Relaxed surfaces of UBC (Cmcm)

Miller indices refer to the conventional cell with roughly a = 3.6 Å, b = 12.0 Å, c = 3.3 Å. A slab's termination, or an adsorbate's site, needn't be the most stable one. Unless it was free, the lattice is the bulk crystal's, which may come from another functional.

A (010) slab (4 B, 4 C and 4 U atoms), relaxed in r2SCAN:
12
Lattice="3.3191 0 0 0 3.6645 0 0 0 25.3972" pbc="T T F"
C 2.489 0 7.72
U 0.83 1.832 8.071
B 2.489 0 9.286
B 0.83 0 10.123
U 2.489 1.832 11.363
C 0.83 0 11.696
C 2.489 1.832 13.701
U 0.83 0 14.035
B 2.489 1.832 15.274
B 0.83 1.832 16.112
U 2.489 0 17.326
C 0.83 1.832 17.677

A (010) slab with H added as an adsorbate (16 B, 16 C, 1 H and 16 U atoms, net moment 3.8 μB), relaxed in r2SCAN with the first 24 atoms held:
49
Lattice="0 7.329 0 -6.6381 -3.6645 0 0 0 25.3972" pbc="T T F"
C -4.149 0 6.47
C -0.83 0 6.47
C -4.149 3.664 6.47
C -0.83 3.664 6.47
U -5.808 -1.832 6.821
U -5.808 1.832 6.821
U -2.489 1.832 6.821
U -2.489 5.497 6.821
B -4.149 0 8.036
B -0.83 0 8.036
B -4.149 3.664 8.036
B -0.83 3.664 8.036
B -5.808 0 8.873
B -2.489 0 8.873
B -5.808 3.664 8.873
B -2.489 3.664 8.873
U -4.149 -1.832 10.113
U -4.149 1.832 10.113
U -0.83 1.832 10.113
U -0.83 5.497 10.113
C -5.808 0 10.446
C -2.489 0 10.446
C -5.808 3.664 10.446
C -2.489 3.664 10.446
C -4.144 1.832 12.443
C -0.83 1.832 12.437
C -4.131 -1.832 12.46
C -0.855 5.497 12.462
U -5.811 0 12.787
U -2.488 0.002 12.788
U -5.811 3.664 12.787
U -2.488 3.662 12.788
B -4.144 -1.832 14.032
B -4.148 1.832 14.008
B -0.822 1.832 14.005
B -0.845 5.497 14.035
B -5.805 -1.832 14.842
B -5.826 1.832 14.835
B -2.464 1.832 14.839
B -2.507 5.497 14.901
U -4.167 0.053 16.041
U -4.167 3.611 16.041
U -0.793 0.019 16.07
U -0.793 3.646 16.07
C -5.81 -1.832 16.412
C -5.823 1.832 16.411
C -2.428 1.832 16.413
C -2.37 5.497 16.493
H -3.198 5.497 17.249

A (010) slab (16 B, 16 C and 16 U atoms, net moment 4.6 μB), relaxed in r2SCAN with the first 24 atoms held:
48
Lattice="0 7.329 0 -6.6381 -3.6645 0 0 0 25.3972" pbc="T T F"
C -4.149 0 6.47
C -0.83 0 6.47
C -4.149 3.664 6.47
C -0.83 3.664 6.47
U -5.808 -1.832 6.821
U -5.808 1.832 6.821
U -2.489 1.832 6.821
U -2.489 5.497 6.821
B -4.149 0 8.036
B -0.83 0 8.036
B -4.149 3.664 8.036
B -0.83 3.664 8.036
B -5.808 0 8.873
B -2.489 0 8.873
B -5.808 3.664 8.873
B -2.489 3.664 8.873
U -4.149 -1.832 10.113
U -4.149 1.832 10.113
U -0.83 1.832 10.113
U -0.83 5.497 10.113
C -5.808 0 10.446
C -2.489 0 10.446
C -5.808 3.664 10.446
C -2.489 3.664 10.446
C -0.822 1.832 12.441
C -0.824 5.497 12.44
C -4.153 -1.832 12.456
C -4.154 1.832 12.457
U -5.81 0 12.788
U -2.487 -0.001 12.789
U -5.81 3.664 12.788
U -2.487 3.665 12.789
B -4.147 -1.832 14.026
B -4.147 1.832 14.026
B -0.831 1.832 14.009
B -0.83 5.497 14.009
B -2.472 1.832 14.85
B -2.472 5.497 14.85
B -5.824 -1.832 14.85
B -5.823 1.832 14.85
U -4.148 0 16.07
U -0.826 0 16.098
U -4.148 3.665 16.07
U -0.826 3.665 16.098
C -5.893 -1.832 16.422
C -5.894 1.832 16.422
C -2.407 1.832 16.418
C -2.408 5.497 16.418
